Relaxed point defects in W2SSe3 (P63/mmc)

Each is one defect in a periodic cell, named by the atoms that it adds and removes. Nearby atoms may have rearranged, and its site needn't be the most stable one. Unless it was free, the lattice is the bulk crystal's, which may come from another functional.

W in place of one S atom (S11Se36W25, charge -1, atomic moments summing to 2.6 μB), loosely relaxed in r2SCAN+rVV10:
72
Lattice="9.798 5.6569 0 0 11.3137 0 0 0 13.026" pbc="T T T"
W 0.053 3.755 1.369
Se 1.64 0.97 1.571
Se 3.244 3.748 1.571
Se 1.616 6.583 1.566
Se 4.889 6.588 1.564
Se 8.172 6.618 1.564
Se 0.003 9.44 1.565
Se 6.563 9.415 1.565
Se 4.921 12.242 1.572
Se 8.193 12.234 1.567
S 3.273 9.424 1.689
S 6.538 15.079 1.689
W -0.001 1.938 3.236
W 1.592 4.688 3.241
W 4.938 4.689 3.238
W 6.522 7.527 3.235
W 0.007 7.559 3.238
W 3.267 7.576 3.239
W 1.673 10.346 3.238
W 4.87 10.344 3.243
W 8.242 10.323 3.222
W 3.293 13.182 3.246
W 6.538 13.236 3.243
W 8.134 16.008 3.24
S 0.015 3.762 4.797
S 3.272 9.419 4.783
S 6.54 15.083 4.782
Se 3.287 3.759 4.921
Se 1.636 6.615 4.924
Se 4.893 6.588 4.911
Se 8.154 6.589 4.921
Se 0.006 9.439 4.912
Se 6.538 9.415 4.91
Se 1.65 12.245 4.917
Se 4.923 12.241 4.915
Se 8.178 12.254 4.909
Se 1.635 4.718 8.125
Se 4.889 4.716 8.13
Se 8.163 4.72 8.13
Se 3.26 7.54 8.131
Se 9.795 7.537 8.125
Se 1.626 10.378 8.129
Se 4.898 10.37 8.128
Se 8.153 10.378 8.117
Se 6.532 13.199 8.128
S 3.262 1.887 8.257
S 6.526 7.542 8.258
S 9.795 13.204 8.258
W 1.666 0.965 9.806
W 3.262 3.73 9.806
W 6.526 3.774 9.802
W 1.592 6.62 9.806
W 4.926 6.618 9.806
W 8.126 6.625 9.805
W 3.26 9.43 9.802
W 6.534 9.389 9.802
W 9.789 9.432 9.781
W 4.865 12.276 9.801
W 8.199 12.274 9.802
W 9.796 15.052 9.805
S 6.525 7.544 11.351
S 3.267 13.198 11.351
S 9.792 13.204 11.351
Se 1.61 4.703 11.479
Se 4.892 4.716 11.477
Se 8.16 4.717 11.475
Se 3.26 7.544 11.476
Se 9.795 7.565 11.478
Se 1.628 10.375 11.477
Se 4.897 10.371 11.472
Se 8.172 10.367 11.475
Se 6.53 13.2 11.472

W in place of one Se atom (S12Se35W25, charge -2), relaxed in r2SCAN+rVV10:
72
Lattice="9.798 5.6569 0 0 11.3137 0 0 0 13.026" pbc="T T T"
Se 1.629 1.055 1.54
Se 1.629 6.555 1.478
Se 4.898 6.567 1.48
Se 0.023 9.414 1.546
Se 4.9 12.372 1.542
Se 8.169 6.569 1.571
Se 6.509 9.426 1.551
S 3.263 9.479 1.623
Se 8.158 12.238 1.582
S 9.695 9.405 1.698
S 6.627 15.062 1.699
W 3.266 4.481 1.884
W 3.267 2.05 3.153
W 0.014 7.52 3.238
W 6.518 7.52 3.229
W 3.264 7.612 3.151
W 9.736 7.595 3.249
W 1.678 10.379 3.191
W 4.844 10.382 3.189
W 1.362 4.658 3.324
W 5.176 4.687 3.333
W 8.135 10.336 3.263
W 6.576 13.251 3.26
W 8.194 15.984 3.259
S 3.265 9.445 4.719
Se 1.663 0.993 4.852
Se 3.274 3.858 4.901
Se 1.667 6.629 4.894
Se 8.149 6.582 4.922
Se 4.869 6.652 4.902
S 9.64 9.345 4.91
Se 0.076 9.423 4.9
Se 6.458 9.427 4.894
Se 8.179 12.243 4.926
Se 4.857 12.304 4.858
S 6.683 15.012 4.917
Se 0.003 1.856 8.111
Se 1.64 4.688 8.101
Se 4.89 4.687 8.097
Se 3.268 7.505 8.127
Se 1.637 10.347 8.116
Se 4.898 10.343 8.113
Se 8.163 10.338 8.115
Se 6.533 13.168 8.108
Se 8.17 15.997 8.112
S 0.01 7.509 8.241
S 6.528 7.506 8.249
S 3.266 13.176 8.236
W 0.015 3.744 9.785
W 3.272 3.714 9.783
W 1.603 6.572 9.798
W 4.933 6.564 9.799
W 8.137 6.586 9.786
W 0.007 9.357 9.787
W 3.27 9.403 9.793
W 6.527 9.361 9.788
W 4.867 12.249 9.785
W 8.205 12.245 9.782
W 1.668 12.254 9.788
W 6.519 15.061 9.778
S -0.001 7.511 11.332
S 6.538 7.509 11.33
S 3.27 13.178 11.333
Se 0.001 1.856 11.461
Se 1.659 4.673 11.488
Se 4.885 4.671 11.49
Se 3.27 7.501 11.471
Se 1.632 10.347 11.461
Se 4.901 10.348 11.462
Se 8.167 10.344 11.454
Se 6.537 13.172 11.453
Se 8.164 15.996 11.455

W in place of one Se atom (S12Se35W25, charge +1, atomic moments summing to 0.9 μB), loosely relaxed in r2SCAN+rVV10:
72
Lattice="9.798 5.6569 0 0 11.3137 0 0 0 13.026" pbc="T T T"
W 3.283 3.928 1.437
Se 1.634 1.036 1.515
Se 1.682 6.573 1.535
Se 4.831 6.574 1.531
Se 8.144 6.606 1.527
Se -0.001 9.447 1.528
Se 6.52 9.443 1.529
Se 4.893 12.345 1.523
Se 8.179 12.257 1.531
S 3.258 9.478 1.64
S 0.023 3.771 1.683
S 6.498 3.765 1.685
W 3.256 2.01 3.206
W 8.121 4.71 3.202
W 0.013 7.547 3.2
W 6.505 7.543 3.197
W 3.255 7.644 3.204
W 9.769 7.585 3.21
W 1.667 10.403 3.185
W 4.851 10.398 3.185
W 8.192 10.361 3.206
W 6.553 13.236 3.215
W 1.651 4.667 3.253
W 4.876 4.678 3.259
S 3.26 9.496 4.739
S 9.762 9.413 4.766
S 6.558 15.065 4.767
Se 1.617 0.978 4.874
Se 1.648 6.64 4.881
Se 4.872 6.646 4.887
Se 8.134 6.6 4.876
Se 6.507 9.445 4.856
Se 0.009 9.454 4.855
Se 4.902 12.291 4.87
Se 8.189 12.254 4.878
Se 3.258 3.792 5.003
Se 0.002 1.866 8.118
Se 1.636 4.701 8.122
Se 4.909 4.702 8.122
Se 3.274 7.522 8.125
Se 1.635 10.355 8.114
Se 4.909 10.353 8.117
Se 8.171 10.352 8.118
Se 6.545 13.179 8.117
Se 8.172 16.007 8.122
S 0.013 7.522 8.249
S 3.272 13.175 8.239
S 6.532 7.523 8.251
W 0.005 3.749 9.794
W 3.275 3.71 9.774
W 1.613 6.601 9.801
W 4.935 6.599 9.802
W 8.136 6.599 9.793
W 0.011 9.373 9.791
W 3.27 9.414 9.79
W 6.541 9.373 9.791
W 1.671 12.256 9.788
W 4.877 12.257 9.788
W 8.21 12.252 9.79
W 6.538 15.062 9.795
S 0.007 7.527 11.338
S 6.538 7.527 11.339
S 3.273 13.187 11.328
Se 0.005 1.862 11.46
Se 1.659 4.679 11.467
Se 4.886 4.681 11.468
Se 3.273 7.533 11.465
Se 1.637 10.358 11.46
Se 4.907 10.356 11.458
Se 8.169 10.352 11.462
Se 6.544 13.174 11.459
Se 8.174 16.008 11.461

W in place of one Se atom (S12Se35W25, charge -3, atomic moments summing to 0.8 μB), relaxed in r2SCAN+rVV10:
72
Lattice="9.798 5.6569 0 0 11.3137 0 0 0 13.026" pbc="T T T"
Se 1.63 1.052 1.526
Se 1.64 6.544 1.494
Se 4.886 6.556 1.501
Se 0.027 9.418 1.527
Se 6.505 9.424 1.535
Se 4.906 12.369 1.528
Se 8.163 6.564 1.565
S 3.265 9.508 1.594
Se 8.168 12.233 1.576
S 9.69 9.398 1.67
S 6.639 15.053 1.673
W 3.275 4.444 1.854
W 3.27 2.046 3.132
W 0.03 7.534 3.222
W 6.508 7.529 3.217
W 9.734 7.6 3.234
W 3.262 7.679 3.15
W 8.137 10.317 3.247
W 1.681 10.377 3.18
W 4.845 10.382 3.179
W 6.583 13.259 3.247
W 8.196 15.969 3.246
W 1.353 4.636 3.304
W 5.193 4.655 3.315
S 3.269 9.474 4.729
Se 1.661 0.996 4.835
Se 4.865 12.308 4.844
Se 3.274 3.856 4.87
Se 1.673 6.619 4.869
Se 4.864 6.639 4.875
Se 8.144 6.578 4.902
S 9.638 9.34 4.902
Se 0.079 9.425 4.895
Se 6.46 9.427 4.887
Se 8.191 12.236 4.903
S 6.696 15.004 4.913
Se 0 1.862 8.095
Se 1.643 4.699 8.081
Se 4.885 4.694 8.069
Se 3.268 7.513 8.109
Se 8.161 10.346 8.104
Se 1.633 10.357 8.098
Se 4.894 10.357 8.092
Se 6.531 13.18 8.094
Se 8.167 16.005 8.094
S 0.009 7.517 8.22
S 6.524 7.512 8.23
S 3.266 13.188 8.218
W 3.272 3.725 9.768
W 0.022 3.753 9.768
W 6.509 3.766 9.764
W 1.601 6.58 9.781
W 4.934 6.562 9.781
W 8.13 6.592 9.768
W 0.005 9.359 9.769
W 3.271 9.418 9.774
W 6.513 9.366 9.77
W 1.67 12.266 9.772
W 4.862 12.26 9.77
W 8.211 12.259 9.766
S 0.002 7.519 11.32
S 6.534 7.514 11.314
S 3.269 13.19 11.323
Se 9.796 7.519 11.444
Se 1.631 10.356 11.444
Se 4.897 10.36 11.449
Se 8.164 10.352 11.432
Se 6.536 13.183 11.438
Se 8.165 16.006 11.441
Se 1.66 4.683 11.476
Se 4.878 4.677 11.485
Se 3.27 7.511 11.456

One S vacancy (S27Se84W56, charge -2), loosely relaxed in r2SCAN+rVV10:
167
Lattice="-6.532 0 13.026 -9.798 -5.6569 -13.026 -3.266 -16.9706 0" pbc="T T T"
Se -11.437 -10.365 -11.462
Se -9.796 -7.508 -11.456
Se -11.48 -16.162 -11.395
W -13.094 -15.118 -9.755
W -9.812 -15.063 -9.781
W -11.401 -12.276 -9.792
W -9.797 -9.418 -9.797
W -11.457 -6.597 -9.781
W -8.121 -6.602 -9.789
W -12.93 -20.561 -9.746
W -11.501 -18.121 -9.737
S -9.809 -13.21 -8.246
Se -14.642 -21.648 -8.124
Se -9.79 -18.863 -8.084
S -13.09 -18.837 -8.126
Se -11.432 -16.091 -8.122
Se -13.054 -13.207 -8.113
Se -11.432 -10.362 -8.128
Se -8.17 -10.372 -8.13
Se -9.794 -7.522 -8.131
Se -8.162 -4.714 -8.093
Se -13.06 -20.746 -4.931
Se -14.695 -17.914 -4.93
Se -11.426 -17.915 -4.931
Se -8.163 -17.914 -4.929
Se -9.796 -15.09 -4.932
Se -14.693 -12.259 -4.929
Se -11.429 -12.26 -4.931
Se -8.16 -12.259 -4.931
Se -13.06 -9.432 -4.931
Se -6.529 -9.432 -4.931
Se -11.425 -6.599 -4.933
Se -8.162 -6.601 -4.931
Se -4.894 -6.602 -4.929
S -16.325 -20.743 -4.806
S -13.061 -15.089 -4.799
S -6.53 -15.087 -4.802
S -9.794 -9.43 -4.802
S -6.527 -3.773 -4.8
W -16.327 -18.895 -3.26
W -13.061 -18.858 -3.258
W -9.794 -18.895 -3.256
W -14.665 -16.012 -3.256
W -11.458 -16.013 -3.257
W -8.13 -16.01 -3.256
W -13.061 -13.238 -3.258
W -9.793 -13.201 -3.259
W -6.528 -13.237 -3.258
W -14.724 -10.354 -3.258
W -11.395 -10.355 -3.259
W -8.192 -10.355 -3.258
W -4.865 -10.356 -3.257
W -9.794 -7.58 -3.259
W -13.06 -7.543 -3.261
W -6.529 -7.547 -3.257
W -11.46 -4.696 -3.259
W -8.128 -4.697 -3.258
W -4.927 -4.697 -3.256
W -3.262 -1.886 -3.256
S -16.327 -20.744 -1.715
S -13.061 -15.089 -1.714
S -6.527 -15.086 -1.713
S -9.794 -9.43 -1.715
S -3.265 -9.433 -1.71
S -6.528 -3.773 -1.712
Se -14.697 -17.917 -1.585
Se -11.427 -17.916 -1.584
Se -8.162 -17.914 -1.584
Se -16.33 -15.091 -1.582
Se -9.794 -15.088 -1.585
Se -14.692 -12.259 -1.586
Se -11.428 -12.259 -1.587
Se -8.158 -12.259 -1.585
Se -4.895 -12.26 -1.585
Se -13.059 -9.43 -1.588
Se -6.528 -9.435 -1.584
Se -14.693 -6.598 -1.587
Se -11.426 -6.6 -1.588
Se -8.162 -6.602 -1.586
Se -4.895 -6.602 -1.584
Se -9.795 -3.776 -1.586
Se -3.262 -3.775 -1.585
Se -1.627 -0.94 -1.585
Se -17.949 -21.618 1.566
Se -16.378 -18.903 1.562
Se -9.794 -18.852 1.566
Se -14.725 -16.049 1.571
Se -11.428 -16.034 1.567
Se -8.134 -16.007 1.585
Se -4.814 -15.916 1.628
Se -13.071 -13.205 1.566
Se -6.453 -13.174 1.608
Se -4.88 -10.461 1.613
Se -14.701 -10.37 1.563
Se -11.43 -10.375 1.567
Se -8.15 -10.381 1.584
Se -3.265 -7.58 1.583
Se -9.786 -7.548 1.571
Se -11.422 -4.722 1.577
Se -8.156 -4.723 1.568
Se -4.888 -4.718 1.569
S -13.073 -18.869 1.692
S -16.351 -13.222 1.686
S -9.781 -13.203 1.698
S -6.514 -7.562 1.701
S -13.06 -7.532 1.691
S -3.255 -1.855 1.688
W -14.678 -17.955 3.239
W -11.467 -17.94 3.233
W -8.13 -17.928 3.237
W -13.072 -15.097 3.231
W -9.794 -15.052 3.24
W -14.744 -12.284 3.228
W -11.399 -12.284 3.233
W -13.064 -9.391 3.231
W -9.796 -9.434 3.241
W -11.451 -6.629 3.24
W -8.119 -6.626 3.239
W -4.919 -6.625 3.242
W -6.523 -3.773 3.235
W -9.786 -3.743 3.24
W -3.263 -3.715 3.232
W -16.306 -20.752 3.264
W -6.521 -15.04 3.272
W -8.193 -12.278 3.26
W -6.526 -9.401 3.261
W -4.876 -12.281 3.377
S -13.065 -18.864 4.781
S -9.807 -13.204 4.786
S -13.062 -7.543 4.78
S -6.523 -7.541 4.79
S -3.258 -1.866 4.783
Se -14.713 -16.043 4.896
Se -11.436 -16.034 4.902
Se -8.156 -16.027 4.913
Se -13.076 -13.204 4.895
Se -11.438 -10.377 4.902
Se -8.169 -10.372 4.921
Se -9.787 -7.548 4.91
Se -11.408 -4.731 4.922
Se -8.153 -4.72 4.908
Se -4.886 -4.71 4.904
Se -6.531 -1.883 4.904
Se -6.563 -13.193 4.972
Se -4.918 -10.353 4.969
Se -11.426 -17.914 8.096
Se -9.795 -15.09 8.092
Se -11.431 -12.257 8.093
Se -8.16 -12.255 8.094
Se -6.532 -9.432 8.099
Se -8.164 -6.602 8.099
Se -9.794 -3.775 8.098
Se -4.897 -0.943 8.093
S -9.796 -9.431 8.225
S -6.528 -3.773 8.226
W -11.459 -16.009 9.767
W -8.129 -16.008 9.765
W -9.795 -13.201 9.761
W -8.196 -10.355 9.77
W -9.796 -7.583 9.771
W -6.53 -7.545 9.771
W -8.13 -4.698 9.77
W -6.529 -1.922 9.768
S -6.527 -3.773 11.312
Se -9.793 -15.086 11.436
Se -8.163 -12.262 11.439
Se -8.164 -6.602 11.442

One W vacancy (S28Se84W55, charge -5, atomic moments summing to 0.8 μB), relaxed in r2SCAN+rVV10:
167
Lattice="-6.532 0 13.026 -9.798 -5.6569 -13.026 -3.266 -16.9706 0" pbc="T T T"
Se -11.423 -15.98 -11.459
Se -9.838 -7.547 -11.455
Se -11.455 -10.365 -11.443
S -13.002 -18.894 -11.279
W -13.119 -20.794 -9.771
W -11.414 -17.839 -9.771
W -13.057 -15.065 -9.769
W -9.805 -15.008 -9.77
W -11.415 -12.259 -9.769
W -9.837 -9.419 -9.77
W -8.191 -6.668 -9.771
W -11.503 -6.633 -9.77
S -13.002 -18.894 -8.263
S -9.805 -13.166 -8.224
Se -8.178 -4.729 -8.151
Se -14.738 -21.714 -8.085
Se -9.794 -18.834 -8.149
Se -11.422 -15.982 -8.081
Se -13.071 -13.188 -8.097
Se -11.454 -10.365 -8.095
Se -8.177 -10.346 -8.1
Se -9.838 -7.545 -8.085
Se -13.065 -20.746 -4.94
Se -14.698 -17.918 -4.927
Se -11.43 -17.918 -4.944
Se -8.171 -17.916 -4.947
Se -9.798 -15.09 -4.934
Se -14.696 -12.255 -4.929
Se -11.433 -12.254 -4.928
Se -8.163 -12.254 -4.93
Se -13.065 -9.424 -4.924
Se -6.532 -9.428 -4.934
Se -11.43 -6.593 -4.927
Se -8.171 -6.592 -4.942
Se -4.9 -6.593 -4.949
S -16.33 -20.741 -4.79
S -13.067 -15.089 -4.799
S -6.528 -15.086 -4.799
S -9.799 -9.423 -4.798
S -6.537 -3.772 -4.809
W -13.064 -18.86 -3.256
W -9.799 -18.89 -3.267
W -14.666 -16.016 -3.252
W -11.462 -16.015 -3.261
W -8.133 -16.014 -3.262
W -13.064 -13.236 -3.256
W -9.797 -13.2 -3.258
W -6.531 -13.235 -3.255
W -14.729 -10.352 -3.255
W -4.869 -10.353 -3.256
W -11.4 -10.349 -3.255
W -8.196 -10.35 -3.257
W -9.799 -7.571 -3.254
W -6.533 -7.537 -3.262
W -8.141 -4.694 -3.261
W -4.931 -4.695 -3.269
W -3.269 -1.886 -3.262
W -16.328 -18.89 -3.245
W -13.063 -7.535 -3.25
W -11.457 -4.694 -3.249
S -16.327 -20.742 -1.702
S -13.061 -15.089 -1.714
S -6.534 -15.087 -1.714
S -9.798 -9.424 -1.713
S -3.268 -9.425 -1.714
S -6.533 -3.77 -1.722
Se -14.698 -17.918 -1.568
Se -11.428 -17.917 -1.586
Se -8.168 -17.916 -1.589
Se -16.331 -15.088 -1.58
Se -9.798 -15.092 -1.589
Se -14.695 -12.256 -1.582
Se -11.432 -12.256 -1.584
Se -8.163 -12.255 -1.585
Se -4.899 -12.257 -1.579
Se -13.065 -9.427 -1.579
Se -6.532 -9.425 -1.587
Se -14.698 -6.595 -1.565
Se -11.426 -6.59 -1.566
Se -8.166 -6.594 -1.583
Se -4.901 -6.594 -1.591
Se -9.8 -3.776 -1.57
Se -3.271 -3.773 -1.591
Se -1.634 -0.944 -1.582
Se -17.977 -21.703 1.629
Se -9.83 -18.86 1.587
Se -16.325 -18.829 1.633
Se -4.94 -16.058 1.569
Se -14.709 -15.986 1.572
Se -11.454 -16.022 1.589
Se -8.196 -16.035 1.589
Se -13.07 -13.169 1.588
Se -6.518 -13.207 1.59
Se -11.434 -10.354 1.59
Se -8.156 -10.373 1.59
Se -4.883 -10.389 1.59
Se -14.709 -10.346 1.588
Se -9.797 -7.531 1.584
Se -3.275 -7.53 1.586
Se -11.47 -4.698 1.631
Se -8.189 -4.727 1.586
Se -4.923 -4.718 1.587
S -13.093 -18.859 1.725
S -16.337 -13.165 1.711
S -9.801 -13.193 1.714
S -6.527 -7.555 1.711
S -13.072 -7.521 1.724
S -3.303 -1.898 1.711
W -14.656 -17.856 3.257
W -11.489 -17.933 3.258
W -8.164 -17.941 3.257
W -6.558 -15.104 3.255
W -13.085 -15.049 3.257
W -9.818 -15.044 3.256
W -11.401 -12.26 3.257
W -8.19 -12.281 3.256
W -4.84 -12.296 3.256
W -14.736 -12.247 3.257
W -13.072 -9.373 3.257
W -9.785 -9.42 3.257
W -6.519 -9.403 3.257
W -11.451 -6.641 3.261
W -8.125 -6.632 3.259
W -4.938 -6.619 3.258
W -6.552 -3.784 3.258
W -9.787 -3.737 3.26
W -3.291 -3.743 3.257
S -13.094 -18.857 4.791
S -9.8 -13.193 4.799
S -6.526 -7.557 4.805
S -13.076 -7.522 4.791
S -3.302 -1.898 4.802
Se -14.709 -15.985 4.941
Se -11.453 -16.021 4.924
Se -8.194 -16.034 4.924
Se -13.07 -13.169 4.926
Se -6.517 -13.208 4.921
Se -11.434 -10.354 4.925
Se -8.156 -10.375 4.923
Se -4.883 -10.39 4.923
Se -9.795 -7.534 4.934
Se -11.462 -4.705 4.899
Se -8.187 -4.727 4.932
Se -4.922 -4.718 4.929
Se -6.562 -1.888 4.928
Se -11.428 -17.911 8.097
Se -9.794 -15.087 8.104
Se -11.429 -12.257 8.1
Se -8.16 -12.26 8.104
Se -6.532 -9.434 8.102
Se -8.168 -6.6 8.09
Se -9.805 -3.774 8.077
Se -4.899 -0.938 8.103
S -9.797 -9.431 8.226
S -6.532 -3.767 8.226
W -11.457 -16.008 9.775
W -8.134 -16.01 9.782
W -9.795 -13.201 9.777
W -8.197 -10.356 9.775
W -9.804 -7.576 9.763
W -6.531 -7.542 9.769
W -8.14 -4.692 9.762
W -6.529 -1.918 9.774
S -6.536 -3.772 11.311
Se -8.17 -6.597 11.436
Se -9.793 -15.09 11.462
Se -8.158 -12.258 11.461

One Se vacancy (S28Se83W56, charge -2), relaxed in r2SCAN+rVV10:
167
Lattice="-6.532 0 13.026 -9.798 -5.6569 -13.026 -3.266 -16.9706 0" pbc="T T T"
Se -11.427 -10.375 -11.459
Se -9.793 -7.503 -11.465
Se -11.395 -16.184 -11.378
S -13.02 -18.867 -11.304
W -13.059 -15.105 -9.773
W -9.799 -15.087 -9.758
W -11.391 -12.287 -9.79
W -9.796 -9.407 -9.799
W -11.466 -6.61 -9.786
W -8.13 -6.573 -9.798
W -13.094 -20.672 -9.743
W -11.47 -18.069 -9.656
S -13.117 -18.851 -8.17
S -9.795 -13.211 -8.241
Se -14.714 -21.692 -8.094
Se -11.442 -16.054 -8.089
Se -13.056 -13.206 -8.118
Se -11.421 -10.369 -8.128
Se -8.162 -10.358 -8.136
Se -9.784 -7.515 -8.127
Se -8.126 -4.67 -8.125
Se -9.801 -18.809 -7.932
Se -13.06 -20.745 -4.932
Se -14.695 -17.914 -4.93
Se -11.43 -17.913 -4.921
Se -8.162 -17.914 -4.924
Se -9.797 -15.093 -4.926
Se -14.693 -12.262 -4.927
Se -11.431 -12.262 -4.93
Se -8.162 -12.259 -4.932
Se -13.061 -9.434 -4.931
Se -6.529 -9.432 -4.933
Se -11.426 -6.602 -4.933
Se -8.163 -6.599 -4.933
Se -4.893 -6.6 -4.931
S -16.327 -20.746 -4.808
S -13.063 -15.091 -4.796
S -6.531 -15.088 -4.802
S -9.795 -9.43 -4.805
S -6.529 -3.773 -4.798
W -16.328 -18.897 -3.264
W -13.064 -18.862 -3.254
W -9.796 -18.895 -3.254
W -14.665 -16.015 -3.25
W -11.462 -16.012 -3.251
W -8.13 -16.011 -3.254
W -13.062 -13.241 -3.255
W -9.795 -13.203 -3.257
W -6.529 -13.237 -3.259
W -14.725 -10.356 -3.258
W -11.396 -10.355 -3.26
W -8.194 -10.355 -3.261
W -4.865 -10.356 -3.259
W -9.795 -7.58 -3.261
W -13.061 -7.544 -3.261
W -6.528 -7.545 -3.26
W -11.458 -4.697 -3.262
W -8.133 -4.697 -3.257
W -4.926 -4.699 -3.256
W -3.262 -1.89 -3.257
S -16.328 -20.744 -1.721
S -13.064 -15.089 -1.708
S -6.528 -15.086 -1.713
S -9.794 -9.43 -1.717
S -3.264 -9.434 -1.713
S -6.53 -3.776 -1.712
Se -14.703 -17.924 -1.58
Se -11.43 -17.918 -1.581
Se -8.163 -17.917 -1.582
Se -16.33 -15.095 -1.577
Se -9.795 -15.089 -1.583
Se -14.693 -12.259 -1.584
Se -11.429 -12.258 -1.586
Se -8.16 -12.257 -1.588
Se -4.896 -12.259 -1.587
Se -13.06 -9.431 -1.589
Se -6.53 -9.433 -1.589
Se -14.694 -6.598 -1.588
Se -11.427 -6.599 -1.589
Se -8.163 -6.602 -1.588
Se -4.895 -6.603 -1.586
Se -9.798 -3.778 -1.583
Se -3.262 -3.776 -1.584
Se -1.628 -0.944 -1.587
Se -17.934 -21.535 1.598
Se -9.813 -18.859 1.579
Se -14.737 -16.183 1.648
Se -11.448 -16.039 1.58
Se -8.171 -16.028 1.574
Se -4.891 -16.01 1.585
Se -13.088 -13.223 1.562
Se -6.528 -13.196 1.576
Se -14.702 -10.367 1.561
Se -11.442 -10.36 1.557
Se -8.171 -10.36 1.562
Se -4.891 -10.381 1.579
Se -3.246 -7.57 1.567
Se -9.809 -7.5 1.559
Se -8.18 -4.7 1.584
Se -4.898 -4.719 1.571
Se -11.47 -4.563 1.599
S -13.117 -18.866 1.723
S -16.331 -13.243 1.706
S -9.809 -13.198 1.69
S -13.069 -7.494 1.679
S -6.529 -7.54 1.692
S -3.268 -1.883 1.695
W -8.137 -17.934 3.24
W -6.539 -15.084 3.248
W -9.807 -15.048 3.238
W -14.737 -12.281 3.232
W -11.417 -12.273 3.225
W -8.209 -12.266 3.232
W -13.071 -9.365 3.218
W -9.808 -9.404 3.224
W -6.536 -9.391 3.234
W -11.474 -6.574 3.227
W -8.133 -6.612 3.237
W -4.919 -6.629 3.234
W -6.532 -3.777 3.247
W -3.262 -3.737 3.234
W -16.338 -20.484 3.256
W -11.467 -17.938 3.26
W -13.075 -15.101 3.252
W -4.873 -12.278 3.258
W -9.773 -3.702 3.283
W -14.663 -18.066 3.373
S -9.813 -13.189 4.771
S -13.068 -7.508 4.758
S -6.529 -7.543 4.776
S -3.266 -1.889 4.78
S -13.018 -18.854 4.858
Se -14.69 -16.051 4.938
Se -11.433 -16.021 4.915
Se -8.178 -16.027 4.91
Se -13.072 -13.197 4.904
Se -6.556 -13.189 4.912
Se -11.446 -10.356 4.886
Se -8.18 -10.357 4.898
Se -4.91 -10.365 4.913
Se -9.818 -7.514 4.897
Se -11.477 -4.669 4.899
Se -8.155 -4.727 4.932
Se -4.887 -4.725 4.905
Se -6.523 -1.887 4.917
Se -11.426 -17.915 8.097
Se -9.798 -15.089 8.092
Se -11.429 -12.259 8.094
Se -8.162 -12.258 8.094
Se -6.529 -9.436 8.101
Se -8.163 -6.606 8.098
Se -9.794 -3.778 8.098
Se -4.898 -0.945 8.094
S -9.793 -9.432 8.226
S -6.529 -3.776 8.226
W -11.459 -16.01 9.768
W -8.132 -16.01 9.763
W -9.794 -13.203 9.767
W -8.193 -10.359 9.772
W -9.795 -7.584 9.769
W -6.529 -7.55 9.773
W -8.13 -4.7 9.77
W -6.528 -1.924 9.768
S -6.528 -3.774 11.312
Se -9.793 -15.089 11.439
Se -8.157 -12.267 11.443
Se -8.164 -6.604 11.442
